Relaxed structures from a DFT study of NH2 adsorbed on Si-terminated tetragonal WSi2(112)

They can include metastable forms and reference structures, such as a clean host or a free molecule. Learned potentials proposed many of the starting structures, and made any amorphous part.

A slab (H2NSi60W24), relaxed in rev-vdW-DF2 with the first 48 atoms held:
87
Lattice="12.8777 0 0 -3.2607 9.6582 0 0 0 25" pbc="T T F"
Si 3.079 3.092 6
Si 9.518 3.092 6
Si -0.154 6.311 6
Si 6.285 6.311 6
Si 3.051 9.531 6
Si 9.49 9.531 6
Si 5.51 2.3 6.67
Si 11.949 2.3 6.67
Si 2.276 5.519 6.67
Si 8.715 5.519 6.67
Si -0.957 8.739 6.67
Si 5.482 8.739 6.67
W 1.479 1.485 7.322
W 7.918 1.485 7.322
W 4.685 4.705 7.322
W 11.124 4.705 7.322
W 1.451 7.924 7.322
W 7.89 7.924 7.322
Si 3.887 0.671 7.973
Si 10.326 0.671 7.973
Si 0.654 3.89 7.973
Si 7.093 3.89 7.973
Si 3.86 7.109 7.973
Si 10.299 7.109 7.973
Si 3.085 3.098 8.643
Si 9.524 3.098 8.643
Si -0.148 6.317 8.643
Si 6.29 6.317 8.643
Si 3.057 9.537 8.643
Si 9.496 9.537 8.643
W 5.493 2.283 9.294
W 11.932 2.283 9.294
W 2.26 5.503 9.294
W 8.699 5.503 9.294
W -0.973 8.722 9.294
W 5.465 8.722 9.294
Si 1.462 1.468 9.946
Si 7.901 1.468 9.946
Si 4.668 4.688 9.946
Si 11.107 4.688 9.946
Si 1.435 7.907 9.946
Si 7.874 7.907 9.946
Si 3.893 0.676 10.616
Si 10.332 0.676 10.616
Si 0.66 3.896 10.616
Si 7.099 3.896 10.616
Si 3.866 7.115 10.616
Si 10.304 7.115 10.616
W 3.078 3.088 11.267
W 9.522 3.087 11.263
W -0.154 6.311 11.27
W 6.28 6.314 11.265
W 3.048 9.528 11.264
W 9.49 9.529 11.269
Si 5.511 2.298 11.868
Si 11.941 2.3 11.878
Si 2.271 5.516 11.878
Si 8.717 5.52 11.875
Si -0.965 8.74 11.877
Si 5.477 8.74 11.874
Si 1.463 1.452 12.761
Si 7.89 1.456 12.806
Si 4.673 4.666 12.773
Si 11.102 4.674 12.772
Si 1.443 7.892 12.757
Si 7.869 7.895 12.765
W 3.923 0.71 13.188
W 10.354 0.699 13.174
W 0.684 3.921 13.177
W 7.119 3.914 13.171
W 3.89 7.139 13.177
W 10.328 7.143 13.183
Si 3.079 3.04 13.877
Si 9.518 3.055 13.879
Si -0.146 6.262 13.883
Si 6.284 6.273 13.88
Si 3.049 9.506 13.869
Si 9.496 9.487 13.886
Si -0.734 2.21 14.381
Si 2.507 5.406 14.378
Si 8.836 5.472 14.366
Si -0.723 8.642 14.367
Si 5.611 8.707 14.378
Si 5.677 2.281 14.513
N 5.61 2.288 16.229
H 5.029 1.66 16.778
H 6.173 2.922 16.788

A slab (H2NSi60W24), relaxed in rev-vdW-DF2 with the first 48 atoms held:
87
Lattice="12.8777 0 0 -3.2607 9.6582 0 0 0 25" pbc="T T F"
Si 3.079 3.092 6
Si 9.518 3.092 6
Si -0.154 6.311 6
Si 6.285 6.311 6
Si 3.051 9.531 6
Si 9.49 9.531 6
Si 5.51 2.3 6.67
Si 11.949 2.3 6.67
Si 2.276 5.519 6.67
Si 8.715 5.519 6.67
Si -0.957 8.739 6.67
Si 5.482 8.739 6.67
W 1.479 1.485 7.322
W 7.918 1.485 7.322
W 4.685 4.705 7.322
W 11.124 4.705 7.322
W 1.451 7.924 7.322
W 7.89 7.924 7.322
Si 3.887 0.671 7.973
Si 10.326 0.671 7.973
Si 0.654 3.89 7.973
Si 7.093 3.89 7.973
Si 3.86 7.109 7.973
Si 10.299 7.109 7.973
Si 3.085 3.098 8.643
Si 9.524 3.098 8.643
Si -0.148 6.317 8.643
Si 6.29 6.317 8.643
Si 3.057 9.537 8.643
Si 9.496 9.537 8.643
W 5.493 2.283 9.294
W 11.932 2.283 9.294
W 2.26 5.503 9.294
W 8.699 5.503 9.294
W -0.973 8.722 9.294
W 5.465 8.722 9.294
Si 1.462 1.468 9.946
Si 7.901 1.468 9.946
Si 4.668 4.688 9.946
Si 11.107 4.688 9.946
Si 1.435 7.907 9.946
Si 7.874 7.907 9.946
Si 3.893 0.676 10.616
Si 10.332 0.676 10.616
Si 0.66 3.896 10.616
Si 7.099 3.896 10.616
Si 3.866 7.115 10.616
Si 10.304 7.115 10.616
W 3.064 3.093 11.277
W 9.525 3.091 11.3
W -0.155 6.299 11.282
W 6.281 6.313 11.275
W 3.047 9.53 11.271
W 9.486 9.527 11.275
Si 11.984 2.276 11.847
Si 5.5 2.302 11.882
Si 2.266 5.511 11.899
Si 8.714 5.515 11.888
Si -0.96 8.741 11.887
Si 5.476 8.732 11.877
Si 7.87 1.457 12.728
Si 11.095 4.713 12.741
Si 7.858 7.913 12.743
Si 1.442 1.468 12.8
Si 4.648 4.7 12.762
Si 1.425 7.917 12.762
W 3.924 0.701 13.178
W 10.357 0.689 13.176
W 0.7 3.921 13.214
W 7.115 3.931 13.18
W 10.338 7.143 13.184
W 3.896 7.151 13.172
Si 3.077 3.115 13.875
Si 9.363 3.081 13.916
Si -0.172 6.344 13.885
Si 6.225 6.325 13.892
Si 3.015 9.544 13.892
Si 9.444 9.544 13.897
Si 11.615 2.637 14.255
Si 5.455 2.47 14.403
Si 2.222 5.764 14.442
Si 8.578 5.808 14.392
Si -1.045 8.95 14.405
Si 5.398 8.941 14.377
N -0.045 3.254 15.401
H 0.586 2.589 15.856
H -0.282 4.025 16.031
